Relaxed surfaces of LaMgCu2 (P63/mmc)

Miller indices refer to the conventional cell with roughly a = 4.6 Å, c = 9.2 Å. A slab's termination, or an adsorbate's site, needn't be the most stable one. Unless it was free, the lattice is the bulk crystal's, which may come from another functional.

A (0001) slab (4 Cu, 2 La and 2 Mg atoms), relaxed in RPBE with the first 4 atoms held:
8
Lattice="4.6657 0 0 -2.3328 4.0406 0 0 0 23.2419" pbc="T T F"
Cu 2.333 1.347 6.758
Mg 0 0 7.188
Cu 0 2.694 7.58
La 2.333 1.347 9.531
Cu 0 2.694 11.26
Mg 0 0 11.874
Cu 2.333 1.347 12.561
La 0 2.694 14.055

A (0001) slab with O added as an adsorbate (12 Cu, 6 La, 6 Mg and 1 O atoms), relaxed in RPBE with the first 12 atoms held:
25
Lattice="0 8.0812 0 -6.9985 4.0406 0 0 0 23.2419" pbc="T T F"
Cu -2.333 1.347 6.758
Cu -4.666 5.387 6.758
Cu 0 5.387 6.758
Mg 0 0 7.188
Mg -2.333 4.041 7.188
Mg -4.666 8.081 7.188
Cu -4.666 2.694 7.58
Cu 0 2.694 7.58
Cu -2.333 6.734 7.58
La -2.333 1.347 9.531
La -4.666 5.387 9.531
La 0 5.387 9.531
Cu -4.644 2.681 11.325
Cu 0.001 2.719 11.324
Cu -2.354 6.721 11.324
Mg 0 0 11.643
Mg -2.333 4.04 12.026
Mg -4.665 8.081 12.026
Cu -2.401 1.386 12.481
Cu 0 5.307 12.482
Cu -4.596 5.428 12.482
La -0.001 2.287 14.165
La -5.019 2.898 14.164
La -1.981 6.938 14.165
O -6.997 4.04 14.674

A (0001) slab with O added as an adsorbate (12 Cu, 6 La, 6 Mg and 1 O atoms), relaxed in RPBE with the first 12 atoms held:
25
Lattice="0 8.0812 0 -6.9985 4.0406 0 0 0 23.2419" pbc="T T F"
Cu -2.333 1.347 6.758
Cu -4.666 5.387 6.758
Cu 0 5.387 6.758
Mg 0 0 7.188
Mg -2.333 4.041 7.188
Mg -4.666 8.081 7.188
Cu -4.666 2.694 7.58
Cu 0 2.694 7.58
Cu -2.333 6.734 7.58
La -2.333 1.347 9.531
La -4.666 5.387 9.531
La 0 5.387 9.531
Cu -4.666 2.761 11.352
Cu -6.941 6.701 11.352
Cu -2.391 6.701 11.352
Mg -2.238 3.986 11.924
Mg -0.095 8.026 11.925
Mg -4.666 8.191 11.925
Cu -4.665 5.387 12.264
Cu -2.333 1.347 12.648
Cu 0 5.388 12.648
La -4.665 3.081 14.218
La -6.663 6.541 14.217
La -2.668 6.54 14.218
O -4.665 5.387 14.83

A (0001) slab with CO added as an adsorbate (1 C, 12 Cu, 6 La, 6 Mg and 1 O atoms), relaxed in RPBE with the first 12 atoms held:
26
Lattice="0 8.0812 0 -6.9985 4.0406 0 0 0 23.2419" pbc="T T F"
Cu -2.333 1.347 6.758
Cu -4.666 5.387 6.758
Cu 0 5.387 6.758
Mg 0 0 7.188
Mg -2.333 4.041 7.188
Mg -4.666 8.081 7.188
Cu -4.666 2.694 7.58
Cu 0 2.694 7.58
Cu -2.333 6.734 7.58
La -2.333 1.347 9.531
La -4.666 5.387 9.531
La 0 5.387 9.531
Cu 0 2.717 11.329
Cu -2.351 6.72 11.362
Cu -4.648 10.76 11.363
Mg 0 0.002 11.844
Mg -2.324 4.022 12.033
Mg -4.675 8.063 12.033
Cu 0 5.324 12.419
Cu -4.585 5.407 12.446
Cu -2.414 9.448 12.446
La 0 2.246 14.267
La -2.006 6.873 14.306
La -4.993 10.914 14.306
C 0 0.097 15.06
O 0 6.882 15.58

A (0001) slab with CO added as an adsorbate (1 C, 12 Cu, 6 La, 6 Mg and 1 O atoms), relaxed in RPBE with the first 12 atoms held:
26
Lattice="0 8.0812 0 -6.9985 4.0406 0 0 0 23.2419" pbc="T T F"
Cu -2.333 1.347 6.758
Cu -4.666 5.387 6.758
Cu 0 5.387 6.758
Mg 0 0 7.188
Mg -2.333 4.041 7.188
Mg -4.666 8.081 7.188
Cu -4.666 2.694 7.58
Cu 0 2.694 7.58
Cu -2.333 6.734 7.58
La -2.333 1.347 9.531
La -4.666 5.387 9.531
La 0 5.387 9.531
Cu -4.627 2.685 11.396
Cu -0.04 2.685 11.394
Cu -2.333 6.784 11.358
Mg -6.947 4.017 11.92
Mg -2.334 4.116 11.869
Mg -4.718 8.058 11.919
Cu -2.333 9.424 12.448
Cu -4.67 5.391 12.57
Cu -6.995 9.432 12.571
La -4.39 2.582 14.323
La -0.275 2.583 14.321
La -2.331 7.127 14.306
C -2.332 9.326 14.996
O -2.332 2.553 15.506

A (0001) slab (12 Cu, 6 La and 6 Mg atoms), relaxed in RPBE with the first 12 atoms held:
24
Lattice="0 8.0812 0 -6.9985 4.0406 0 0 0 23.2419" pbc="T T F"
Cu -2.333 1.347 6.758
Cu -4.666 5.387 6.758
Cu 0 5.387 6.758
Mg 0 0 7.188
Mg -2.333 4.041 7.188
Mg -4.666 8.081 7.188
Cu -4.666 2.694 7.58
Cu 0 2.694 7.58
Cu -2.333 6.734 7.58
La -2.333 1.347 9.531
La -4.666 5.387 9.531
La 0 5.387 9.531
Cu 0 2.689 11.223
Cu -2.331 6.734 11.223
Cu -4.668 10.775 11.223
Mg -2.333 4.038 11.849
Mg -4.666 8.079 11.849
Mg 0 8.078 11.855
Cu -4.666 5.383 12.539
Cu 0 5.385 12.533
Cu -2.333 9.424 12.539
La 0 2.695 14.01
La -2.336 6.726 14.01
La -4.664 10.767 14.01

A (0001) slab with OH added as an adsorbate (12 Cu, 1 H, 6 La, 6 Mg and 1 O atoms), relaxed in RPBE with the first 12 atoms held:
26
Lattice="0 8.0812 0 -6.9985 4.0406 0 0 0 23.2419" pbc="T T F"
Cu -2.333 1.347 6.758
Cu -4.666 5.387 6.758
Cu 0 5.387 6.758
Mg 0 0 7.188
Mg -2.333 4.041 7.188
Mg -4.666 8.081 7.188
Cu -4.666 2.694 7.579
Cu 0 2.694 7.579
Cu -2.333 6.734 7.579
La -2.333 1.347 9.531
La -4.666 5.387 9.531
La 0 5.387 9.531
Cu -4.665 2.723 11.29
Cu -0.025 2.679 11.29
Cu -2.307 6.719 11.29
Mg -4.665 8.081 11.663
Mg 0 0 11.99
Mg -2.332 4.041 11.99
Cu -2.306 1.362 12.515
Cu -4.665 5.357 12.514
Cu -0.025 5.402 12.515
La -6.732 6.887 14.106
La -2.6 6.889 14.107
La -4.664 10.468 14.106
O -4.662 8.08 15.28
H -4.663 8.081 16.256

A (0001) slab with OH added as an adsorbate (12 Cu, 1 H, 6 La, 6 Mg and 1 O atoms), relaxed in RPBE with the first 12 atoms held:
26
Lattice="0 8.0812 0 -6.9985 4.0406 0 0 0 23.2419" pbc="T T F"
Cu -2.333 1.347 6.758
Cu -4.666 5.387 6.758
Cu 0 5.387 6.758
Mg 0 0 7.188
Mg -2.333 4.041 7.188
Mg -4.666 8.081 7.188
Cu -4.666 2.694 7.579
Cu 0 2.694 7.579
Cu -2.333 6.734 7.579
La -2.333 1.347 9.531
La -4.666 5.387 9.531
La 0 5.387 9.531
Cu -4.624 2.67 11.285
Cu -0.041 2.67 11.285
Cu -2.333 6.782 11.285
Mg -6.926 3.999 11.912
Mg -2.333 4.124 11.912
Mg -4.738 8.039 11.912
Cu -2.333 1.347 12.3
Cu -4.666 5.387 12.628
Cu 0 5.387 12.628
La -4.433 2.559 14.116
La -0.233 2.559 14.116
La -2.333 7.003 14.116
O -2.333 1.347 15.323
H -2.333 1.347 16.3

A (0001) slab with OH added as an adsorbate (12 Cu, 1 H, 6 La, 6 Mg and 1 O atoms), relaxed in RPBE with the first 12 atoms held:
26
Lattice="0 8.0812 0 -6.9985 4.0406 0 0 0 23.2419" pbc="T T F"
Cu -2.333 1.347 6.758
Cu -4.666 5.387 6.758
Cu 0 5.387 6.758
Mg 0 0 7.188
Mg -2.333 4.041 7.188
Mg -4.666 8.081 7.188
Cu -4.666 2.694 7.579
Cu 0 2.694 7.579
Cu -2.333 6.734 7.579
La -2.333 1.347 9.531
La -4.666 5.387 9.531
La 0 5.387 9.531
Cu -4.666 2.693 11.225
Cu -2.332 6.734 11.225
Cu 0 2.694 11.304
Mg -2.319 4.033 11.879
Mg -6.998 4.056 11.881
Mg -4.679 8.073 11.88
Cu -4.642 5.374 12.528
Cu -2.355 9.415 12.528
Cu -6.998 9.454 12.527
La -4.664 2.693 14
La -2.331 6.733 14
La -0.003 2.698 14.292
O -0.027 2.718 16.46
H -0.039 2.73 17.426

A (0001) slab with O2H added as an adsorbate (12 Cu, 1 H, 6 La, 6 Mg and 2 O atoms), relaxed in RPBE with the first 12 atoms held:
27
Lattice="0 8.0812 0 -6.9985 4.0406 0 0 0 23.2419" pbc="T T F"
Cu -2.333 1.347 6.758
Cu -4.666 5.387 6.758
Cu 0 5.387 6.758
Mg 0 0 7.188
Mg -2.333 4.041 7.188
Mg -4.666 8.081 7.188
Cu -4.666 2.694 7.579
Cu 0 2.694 7.579
Cu -2.333 6.734 7.579
La -2.333 1.347 9.531
La -4.666 5.387 9.531
La 0 5.387 9.531
Cu -2.35 6.696 11.329
Cu -4.689 2.774 11.467
Cu -6.945 6.739 11.472
Mg -4.63 8.173 11.813
Mg -2.267 3.989 11.964
Mg -0.101 8.1 12.006
Cu -4.68 5.39 12.313
Cu -0.029 5.438 12.507
Cu -2.361 1.386 12.636
La -2.663 6.558 14.198
La -4.75 2.943 14.393
La -6.423 6.87 14.421
O -4.625 5.383 14.84
O -5.322 8.826 15.553
H -5.238 8.796 16.523

A (0001) slab (4 Cu, 2 La and 2 Mg atoms), relaxed in r2SCAN with the first 4 atoms held:
8
Lattice="4.5539 0 0 -2.2769 3.9438 0 0 0 23.1674" pbc="T T F"
Cu 0 2.629 6.753
Mg 0 0 7.044
Cu 2.277 1.315 7.444
La 0 2.629 9.45
Cu 2.277 1.315 11.225
Mg 0 0 11.778
Cu 0 2.629 12.418
La 2.277 1.315 13.959

A (0001) slab with O added as an adsorbate (12 Cu, 6 La, 6 Mg and 1 O atoms), relaxed in r2SCAN with the first 12 atoms held:
25
Lattice="0 7.8876 0 -6.8308 3.9438 0 0 0 23.1674" pbc="T T F"
Cu -4.554 2.629 6.753
Cu 0 2.629 6.753
Cu -2.277 6.573 6.753
Mg 0 0 7.044
Mg -2.277 3.944 7.044
Mg -4.554 7.888 7.044
Cu -2.277 1.315 7.444
Cu -4.554 5.258 7.444
Cu 0 5.258 7.444
La -4.554 2.629 9.45
La 0 2.629 9.45
La -2.277 6.573 9.45
Cu -4.573 5.269 11.282
Cu -6.812 9.213 11.281
Cu -2.277 9.181 11.281
Mg -2.277 3.944 11.581
Mg -0.001 0 11.927
Mg -4.554 7.888 11.927
Cu -6.781 6.544 12.334
Cu -2.278 6.632 12.333
Cu -4.605 10.488 12.333
La -2.28 1.676 14.062
La -4.245 5.08 14.063
La -0.315 5.08 14.062
O -2.279 3.945 14.536

A (0001) slab with O added as an adsorbate (12 Cu, 6 La, 6 Mg and 1 O atoms), relaxed in r2SCAN with the first 12 atoms held:
25
Lattice="0 7.8876 0 -6.8308 3.9438 0 0 0 23.1674" pbc="T T F"
Cu -4.554 2.629 6.753
Cu 0 2.629 6.753
Cu -2.277 6.573 6.753
Mg 0 0 7.044
Mg -2.277 3.944 7.044
Mg -4.554 7.888 7.044
Cu -2.277 1.315 7.444
Cu -4.554 5.258 7.444
Cu 0 5.258 7.444
La -4.554 2.629 9.45
La 0 2.629 9.45
La -2.277 6.573 9.45
Cu -2.217 1.349 11.296
Cu 0 5.189 11.296
Cu -4.614 5.293 11.296
Mg -2.366 3.995 11.806
Mg 0 7.785 11.806
Mg -4.465 7.939 11.806
Cu 0 2.629 12.156
Cu -4.554 2.629 12.492
Cu -2.277 6.573 12.492
La -1.997 1.476 14.092
La 0 4.935 14.092
La -4.834 5.42 14.092
O 0 2.629 14.601

A (0001) slab (12 Cu, 6 La and 6 Mg atoms), relaxed in r2SCAN with the first 12 atoms held:
24
Lattice="0 7.8876 0 -6.8308 3.9438 0 0 0 23.1674" pbc="T T F"
Cu -4.554 2.629 6.753
Cu 0 2.629 6.753
Cu -2.277 6.573 6.753
Mg 0 0 7.044
Mg -2.277 3.944 7.044
Mg -4.554 7.888 7.044
Cu -2.277 1.315 7.444
Cu -4.554 5.258 7.444
Cu 0 5.258 7.444
La -4.554 2.629 9.45
La 0 2.629 9.45
La -2.277 6.573 9.45
Cu -2.277 1.315 11.205
Cu -4.554 5.258 11.205
Cu 0 5.258 11.205
Mg 0 0 11.769
Mg -2.277 3.944 11.768
Mg -4.554 7.888 11.769
Cu -4.553 2.629 12.399
Cu 0 2.629 12.399
Cu -2.277 6.572 12.399
La -2.277 1.315 13.926
La -4.553 5.258 13.926
La 0 5.258 13.926

A (0001) slab with OH added as an adsorbate (12 Cu, 1 H, 6 La, 6 Mg and 1 O atoms), relaxed in r2SCAN with the first 12 atoms held:
26
Lattice="0 7.8876 0 -6.8308 3.9438 0 0 0 23.1674" pbc="T T F"
Cu -4.554 2.629 6.753
Cu 0 2.629 6.753
Cu -2.277 6.573 6.753
Mg 0 0 7.044
Mg -2.277 3.944 7.044
Mg -4.554 7.888 7.044
Cu -2.277 1.315 7.444
Cu -4.554 5.258 7.444
Cu 0 5.258 7.444
La -4.554 2.629 9.45
La 0 2.629 9.45
La -2.277 6.573 9.45
Cu -6.808 9.214 11.249
Cu -4.576 5.27 11.25
Cu -2.277 9.175 11.251
Mg -2.277 3.943 11.571
Mg 0 -0.001 11.891
Mg -4.554 7.887 11.891
Cu -6.822 6.567 12.372
Cu -2.277 6.582 12.374
Cu -4.562 10.511 12.373
La -2.276 1.589 14.006
La -4.317 5.122 14.005
La -0.237 5.121 14.005
O -2.276 3.945 15.119
H -2.278 3.943 16.086

A (0001) slab with O2H added as an adsorbate (12 Cu, 1 H, 6 La, 6 Mg and 2 O atoms), relaxed in r2SCAN with the first 12 atoms held:
27
Lattice="0 7.8876 0 -6.8308 3.9438 0 0 0 23.1674" pbc="T T F"
La -2.277 1.315 6.713
La -4.554 5.258 6.713
La 0 5.258 6.713
Cu -4.554 2.629 8.253
Cu 0 2.629 8.253
Cu -2.277 6.573 8.253
Mg 0 0 8.894
Mg -2.277 3.944 8.894
Mg -4.554 7.888 8.894
Cu -2.277 1.315 9.45
Cu -4.554 5.258 9.45
Cu 0 5.258 9.45
La 0 2.618 11.209
La -2.25 6.588 11.185
La -4.583 10.523 11.184
Cu -4.547 5.214 13.093
Cu -2.286 9.158 13.125
Cu -6.827 9.198 13.21
Mg -2.265 3.922 13.523
Mg -4.574 7.843 13.555
Cu -2.285 6.547 13.88
Cu -4.521 10.467 13.876
Mg -6.813 11.811 14.004
Cu -0.021 2.661 14.059
O -6.82 4.334 15.901
O -6.768 5.808 15.983
H -0.671 2.034 16.589

A (0001) slab with La beyond the crystal's formula (6 Cu, 4 La and 3 Mg atoms), relaxed in r2SCAN:
13
Lattice="4.5455 0 0 -2.2728 3.9365 0 0 0 29.6083" pbc="T T F"
La 2.273 1.312 8.001
Cu 0 2.624 9.535
Mg 0 0 10.187
Cu 2.273 1.312 10.756
La 0 2.624 12.495
Cu 2.273 1.312 14.218
Mg 0 0 14.804
Cu 0 2.624 15.39
La 2.273 1.312 17.113
Cu 0 2.624 18.852
Mg 0 0 19.421
Cu 2.273 1.312 20.073
La 0 2.624 21.607

A (0001) slab with Cu4La3 beyond the crystal's formula (6 Cu, 4 La and 1 Mg atoms), relaxed in r2SCAN:
11
Lattice="4.5455 0 0 -2.2728 3.9365 0 0 0 26.0651" pbc="T T F"
La 3.512 1.312 7.32
Cu 1.24 0 8.834
Cu 1.24 2.624 8.845
La 3.512 1.312 10.627
Cu 1.24 2.624 12.546
Mg 1.24 0 13.033
Cu 3.512 1.312 13.519
La 1.24 2.624 15.438
Cu 1.24 0 17.231
Cu 3.512 1.312 17.22
La 1.24 2.624 18.745

A (0001) slab with Mg2 beyond the crystal's formula (12 Cu, 6 La and 8 Mg atoms), relaxed in r2SCAN:
26
Lattice="4.5455 0 0 0 7.8731 0 0 0 29.6083" pbc="T T F"
La 2.273 6.656 8.004
Mg 0 2.568 8.305
Cu 0 5.288 9.469
Cu 2.273 1.327 9.608
Mg 2.273 3.92 10.059
Mg 0 0.036 10.152
Cu 2.273 6.563 10.746
Cu 0 2.628 10.847
La 0 5.246 12.439
La 2.273 1.315 12.53
Cu 2.273 6.551 14.172
Cu 0 2.633 14.269
Mg 0 0 14.804
Mg 2.273 3.937 14.804
Cu 0 5.24 15.34
Cu 2.273 1.322 15.437
La 2.273 6.558 17.078
La 0 2.627 17.169
Cu 0 5.245 18.761
Cu 2.273 1.31 18.862
Mg 2.273 3.953 19.549
Mg 0 7.837 19.456
Cu 2.273 6.546 20
Cu 0 2.585 20.139
Mg 0 5.305 21.304
La 2.273 1.217 21.604

A (0001) slab with H added as an adsorbate (12 Cu, 1 H, 6 La and 6 Mg atoms), relaxed in r2SCAN with the first 12 atoms held:
25
Lattice="0 7.8876 0 -6.8308 3.9438 0 0 0 23.1674" pbc="T T F"
Cu -4.554 2.629 6.753
Cu 0 2.629 6.753
Cu -2.277 6.573 6.753
Mg 0 0 7.044
Mg -2.277 3.944 7.044
Mg -4.554 7.888 7.044
Cu -2.277 1.315 7.444
Cu -4.554 5.258 7.444
Cu 0 5.258 7.444
La -4.554 2.629 9.45
La 0 2.629 9.45
La -2.277 6.573 9.45
Cu -2.284 1.319 11.21
Cu 0 5.25 11.21
Cu -4.546 5.263 11.21
Mg 0 0 11.741
Mg -2.277 3.944 11.818
Mg -4.554 7.888 11.818
Cu -4.487 2.591 12.358
Cu 0 2.706 12.358
Cu -2.344 6.535 12.358
H 0 0 13.932
La -2.144 1.238 13.933
La -4.687 5.181 13.933
La 0 5.412 13.933

A (0001) slab with H added as an adsorbate (12 Cu, 1 H, 6 La and 6 Mg atoms), relaxed in r2SCAN with the first 12 atoms held:
25
Lattice="0 7.8876 0 -6.8308 3.9438 0 0 0 23.1674" pbc="T T F"
Cu -4.554 2.629 6.753
Cu 0 2.629 6.753
Cu -2.277 6.573 6.753
Mg 0 0 7.044
Mg -2.277 3.944 7.044
Mg -4.554 7.888 7.044
Cu -2.277 1.315 7.444
Cu -4.554 5.258 7.444
Cu 0 5.258 7.444
La -4.554 2.629 9.45
La 0 2.629 9.45
La -2.277 6.573 9.45
Cu -2.25 1.33 11.239
Cu 0 5.227 11.239
Cu -4.581 5.274 11.239
Mg -2.313 3.964 11.775
Mg 0 7.846 11.775
Mg -4.518 7.908 11.775
Cu -4.554 2.629 12.432
Cu 0 2.629 12.362
Cu -2.277 6.573 12.432
La -2.207 1.355 13.964
La 0 5.177 13.964
La -4.624 5.299 13.964
H 0 2.629 14.137

A (0001) slab with S added as an adsorbate (12 Cu, 6 La, 6 Mg and 1 S atoms), relaxed in r2SCAN with the first 12 atoms held:
25
Lattice="0 7.8876 0 -6.8308 3.9438 0 0 0 23.1674" pbc="T T F"
Cu -4.554 2.629 6.753
Cu 0 2.629 6.753
Cu -2.277 6.573 6.753
Mg 0 0 7.044
Mg -2.277 3.944 7.044
Mg -4.554 7.888 7.044
Cu -2.277 1.315 7.444
Cu -4.554 5.258 7.444
Cu 0 5.258 7.444
La -4.554 2.629 9.45
La 0 2.629 9.45
La -2.277 6.573 9.45
Cu -4.554 5.258 11.236
Cu -6.828 9.203 11.238
Cu -2.276 9.199 11.238
Mg -2.275 3.943 11.655
Mg -4.553 7.889 11.88
Mg -0.001 7.886 11.88
Cu -4.556 2.63 12.325
Cu -6.825 6.57 12.326
Cu -2.279 6.574 12.325
La -2.279 1.468 14.036
La -4.426 5.185 14.033
La -0.134 5.184 14.036
S -2.282 3.947 15.366

A (0001) slab with S added as an adsorbate (12 Cu, 6 La, 6 Mg and 1 S atoms), relaxed in r2SCAN with the first 12 atoms held:
25
Lattice="0 7.8876 0 -6.8308 3.9438 0 0 0 23.1674" pbc="T T F"
Cu -4.554 2.629 6.753
Cu 0 2.629 6.753
Cu -2.277 6.573 6.753
Mg 0 0 7.044
Mg -2.277 3.944 7.044
Mg -4.554 7.888 7.044
Cu -2.277 1.315 7.444
Cu -4.554 5.258 7.444
Cu 0 5.258 7.444
La -4.554 2.629 9.45
La 0 2.629 9.45
La -2.277 6.573 9.45
Cu -2.312 1.335 11.237
Cu -4.554 5.218 11.237
Cu -6.796 9.222 11.237
Mg -0.041 0.024 11.768
Mg -2.236 3.968 11.768
Mg -4.554 7.84 11.768
Cu -4.554 2.629 12.251
Cu 0 2.629 12.445
Cu -2.277 6.573 12.445
La -2.35 1.357 14.016
La -4.554 5.174 14.016
La -6.757 9.245 14.016
S -4.554 2.629 15.242

A (0001) slab with CH3 added as an adsorbate (1 C, 12 Cu, 3 H, 6 La and 6 Mg atoms), relaxed in r2SCAN with the first 12 atoms held:
28
Lattice="0 7.8876 0 -6.8308 3.9438 0 0 0 23.1674" pbc="T T F"
Cu -4.554 2.629 6.753
Cu 0 2.629 6.753
Cu -2.277 6.573 6.753
Mg 0 0 7.044
Mg -2.277 3.944 7.044
Mg -4.554 7.888 7.044
Cu -2.277 1.315 7.444
Cu -4.554 5.258 7.444
Cu 0 5.258 7.444
La -4.554 2.629 9.45
La 0 2.629 9.45
La -2.277 6.573 9.45
Cu -2.297 1.326 11.232
Cu -4.531 5.27 11.231
Cu -6.829 9.177 11.231
Mg -6.83 3.943 11.595
Mg -2.276 3.944 11.875
Mg -4.553 7.887 11.875
Cu -4.535 2.619 12.37
Cu 0 2.648 12.376
Cu -2.294 6.563 12.376
La -2.057 1.188 13.981
La -4.768 5.132 13.977
La -6.829 9.45 13.977
C -6.821 3.938 15.593
H -5.95 3.435 16.061
H -6.823 4.946 16.055
H -0.864 7.379 16.055

A (0001) slab with CH3 added as an adsorbate (1 C, 12 Cu, 3 H, 6 La and 6 Mg atoms), relaxed in r2SCAN with the first 12 atoms held:
28
Lattice="0 7.8876 0 -6.8308 3.9438 0 0 0 23.1674" pbc="T T F"
Cu -4.554 2.629 6.753
Cu 0 2.629 6.753
Cu -2.277 6.573 6.753
Mg 0 0 7.044
Mg -2.277 3.944 7.044
Mg -4.554 7.888 7.044
Cu -2.277 1.315 7.444
Cu -4.554 5.258 7.444
Cu 0 5.258 7.444
La -4.554 2.629 9.45
La 0 2.629 9.45
La -2.277 6.573 9.45
Cu -2.303 1.339 11.236
Cu -4.554 5.222 11.204
Cu -6.805 9.226 11.236
Mg -2.218 3.976 11.821
Mg -4.554 7.833 11.757
Mg -0.059 7.92 11.821
Cu -4.554 2.66 12.213
Cu -6.824 6.578 12.446
Cu -2.284 6.578 12.446
La -4.554 5.151 13.943
La -6.6 9.271 14.007
La -2.508 9.271 14.007
C -4.554 10.302 15.673
H -3.682 3.072 15.884
H -5.425 10.96 15.884
H -4.554 9.591 16.517

A (0001) slab with CH3 added as an adsorbate (1 C, 12 Cu, 3 H, 6 La and 6 Mg atoms), relaxed in r2SCAN with the first 12 atoms held:
28
Lattice="0 7.8876 0 -6.8308 3.9438 0 0 0 23.1674" pbc="T T F"
Cu -4.554 2.629 6.753
Cu 0 2.629 6.753
Cu -2.277 6.573 6.753
Mg 0 0 7.044
Mg -2.277 3.944 7.044
Mg -4.554 7.888 7.044
Cu -2.277 1.315 7.444
Cu -4.554 5.258 7.444
Cu 0 5.258 7.444
La -4.554 2.629 9.45
La 0 2.629 9.45
La -2.277 6.573 9.45
Cu -2.312 1.335 11.221
Cu -4.554 5.218 11.22
Cu -6.796 9.223 11.221
Mg -0.063 0.037 11.797
Mg -2.214 3.98 11.797
Mg -4.554 7.815 11.798
Cu -4.554 2.629 12.187
Cu 0 2.63 12.463
Cu -2.277 6.573 12.463
La -2.461 1.421 13.979
La -4.554 5.047 13.979
La -6.646 9.308 13.979
C -4.554 2.639 15.619
H -5.427 3.158 16.063
H -3.681 3.158 16.063
H -4.554 9.536 16.115

A (0001) slab with CO added as an adsorbate (1 C, 12 Cu, 6 La, 6 Mg and 1 O atoms), relaxed in r2SCAN with the first 12 atoms held:
26
Lattice="0 7.8876 0 -6.8308 3.9438 0 0 0 23.1674" pbc="T T F"
Cu -4.554 2.629 6.753
Cu 0 2.629 6.753
Cu -2.277 6.573 6.753
Mg 0 0 7.044
Mg -2.277 3.944 7.044
Mg -4.554 7.888 7.044
Cu -2.277 1.315 7.444
Cu -4.554 5.258 7.444
Cu 0 5.258 7.444
La -4.554 2.629 9.45
La 0 2.629 9.45
La -2.277 6.573 9.45
Cu -2.258 1.326 11.286
Cu -4.558 5.24 11.314
Cu -0.018 5.264 11.314
Mg -4.551 7.889 11.781
Mg -2.288 3.929 11.939
Mg -0.019 7.885 11.939
Cu -0.041 2.606 12.271
Cu -4.574 2.688 12.297
Cu -2.236 6.527 12.297
La -4.597 5.555 14.196
La -6.595 9.017 14.196
La -2.623 9.002 14.163
C -4.477 7.932 14.942
O -5.598 7.285 15.43

A (0001) slab with CO added as an adsorbate (1 C, 12 Cu, 6 La, 6 Mg and 1 O atoms), relaxed in r2SCAN with the first 12 atoms held:
26
Lattice="0 7.8876 0 -6.8308 3.9438 0 0 0 23.1674" pbc="T T F"
Cu -4.554 2.629 6.753
Cu 0 2.629 6.753
Cu -2.277 6.573 6.753
Mg 0 0 7.044
Mg -2.277 3.944 7.044
Mg -4.554 7.888 7.044
Cu -2.277 1.315 7.444
Cu -4.554 5.258 7.444
Cu 0 5.258 7.444
La -4.554 2.629 9.45
La 0 2.629 9.45
La -2.277 6.573 9.45
Cu -4.546 5.226 11.348
Cu -6.801 9.223 11.304
Cu -2.303 1.343 11.353
Mg -0.039 0.026 11.817
Mg -2.228 3.974 11.768
Mg -4.553 7.845 11.818
Cu -6.829 6.571 12.424
Cu -2.282 6.581 12.425
Cu -4.569 10.509 12.363
La -2.451 1.44 14.201
La -4.534 5.045 14.199
La -6.555 9.368 14.195
C -4.628 10.475 14.783
O -3.498 3.239 15.283

A (0001) slab with N added as an adsorbate (12 Cu, 6 La, 6 Mg and 1 N atoms), relaxed in RPBE with the first 12 atoms held:
25
Lattice="0 8.0812 0 -6.9985 4.0406 0 0 0 23.2419" pbc="T T F"
Cu -2.333 1.347 6.758
Cu -4.666 5.387 6.758
Cu 0 5.387 6.758
Mg 0 0 7.188
Mg -2.333 4.041 7.188
Mg -4.666 8.081 7.188
Cu -4.666 2.694 7.58
Cu 0 2.694 7.58
Cu -2.333 6.734 7.58
La -2.333 1.347 9.531
La -4.666 5.387 9.531
La 0 5.387 9.531
Cu -4.649 2.684 11.328
Cu 0 2.713 11.328
Cu -2.349 6.725 11.328
Mg 0 0 11.826
Mg -2.333 4.041 12.005
Mg -4.666 8.081 12.005
Cu -2.436 1.407 12.454
Cu 0 5.268 12.454
Cu -4.562 5.447 12.454
La 0 2.274 14.209
La -5.029 2.904 14.209
La -1.969 6.944 14.209
N 0 0 14.44

A (0001) slab with N added as an adsorbate (12 Cu, 6 La, 6 Mg and 1 N atoms), relaxed in RPBE with the first 12 atoms held:
25
Lattice="0 8.0812 0 -6.9985 4.0406 0 0 0 23.2419" pbc="T T F"
Cu -2.333 1.347 6.758
Cu -4.666 5.387 6.758
Cu 0 5.387 6.758
Mg 0 0 7.188
Mg -2.333 4.041 7.188
Mg -4.666 8.081 7.188
Cu -4.666 2.694 7.58
Cu 0 2.694 7.58
Cu -2.333 6.734 7.58
La -2.333 1.347 9.531
La -4.666 5.387 9.531
La 0 5.387 9.531
Cu -4.666 2.763 11.382
Cu -6.938 6.7 11.381
Cu -2.392 6.7 11.382
Mg -2.247 3.991 11.908
Mg -0.085 8.031 11.909
Mg -4.665 8.18 11.909
Cu -4.665 5.387 12.355
Cu -2.332 1.347 12.614
Cu 0 5.387 12.614
La -4.664 3.093 14.284
La -6.652 6.534 14.283
La -2.678 6.534 14.284
N -4.665 5.387 14.629

A (0001) slab with F added as an adsorbate (12 Cu, 1 F, 6 La and 6 Mg atoms), relaxed in r2SCAN with the first 12 atoms held:
25
Lattice="0 7.8876 0 -6.8308 3.9438 0 0 0 23.1674" pbc="T T F"
Cu -4.554 2.629 6.753
Cu 0 2.629 6.753
Cu -2.277 6.573 6.753
Mg 0 0 7.044
Mg -2.277 3.944 7.044
Mg -4.554 7.888 7.044
Cu -2.277 1.315 7.444
Cu -4.554 5.258 7.444
Cu 0 5.258 7.444
La -4.554 2.629 9.45
La 0 2.629 9.45
La -2.277 6.573 9.45
Cu -4.574 5.27 11.243
Cu -6.808 9.213 11.243
Cu -2.275 9.177 11.243
Mg -2.276 3.943 11.551
Mg 0.001 -0.001 11.882
Mg -4.553 7.887 11.882
Cu -6.812 6.562 12.379
Cu -2.278 6.594 12.378
Cu -4.573 10.507 12.378
La -2.278 1.573 13.986
La -4.332 5.13 13.987
La -0.225 5.13 13.986
F -2.277 3.944 14.918

A (0001) slab with F added as an adsorbate (12 Cu, 1 F, 6 La and 6 Mg atoms), relaxed in r2SCAN with the first 12 atoms held:
25
Lattice="0 7.8876 0 -6.8308 3.9438 0 0 0 23.1674" pbc="T T F"
Cu -4.554 2.629 6.753
Cu 0 2.629 6.753
Cu -2.277 6.573 6.753
Mg 0 0 7.044
Mg -2.277 3.944 7.044
Mg -4.554 7.888 7.044
Cu -2.277 1.315 7.444
Cu -4.554 5.258 7.444
Cu 0 5.258 7.444
La -4.554 2.629 9.45
La 0 2.629 9.45
La -2.277 6.573 9.45
Cu -2.238 1.337 11.243
Cu 0 5.213 11.243
Cu -4.593 5.28 11.243
Mg -2.346 3.983 11.822
Mg 0 7.807 11.822
Mg -4.485 7.927 11.822
Cu 0 2.629 12.149
Cu -4.554 2.629 12.48
Cu -2.277 6.573 12.48
La -2.073 1.433 14.005
La 0 5.02 14.007
La -4.758 5.377 14.005
F 0 2.631 15.025
